Relaxed structures from a DFT study of gaseous AlHBr; name: bromohydridoaluminium

They can include metastable forms and fragments. An ion may have rearranged or come apart. Learned potentials proposed many of the starting structures.

The neutral form of AlHBr (1 Al, 1 Br and 1 H atoms, doublet), relaxed in ωB97X-D3(BJ):
3
pbc="F F F"
Al -0.264 0.05 -0.658
H 0.938 -1 -0.721
Br -0.675 0.95 1.379

The cation of AlHBr (1 Al, 1 Br and 1 H atoms, charge +1, singlet), relaxed in ωB97X-D3(BJ):
3
pbc="F F F"
Al 0.087 -0.111 -0.14
H 0.769 -0.973 -1.224
Br -0.856 1.084 1.364

The anion of AlHBr (1 Al, 1 Br and 1 H atoms, charge -1, singlet), relaxed in ωB97X-D3(BJ):
3
pbc="F F F"
Al -0.097 0.782 -0.567
H -0.496 0.82 1.069
Br 0.593 -1.602 -0.502
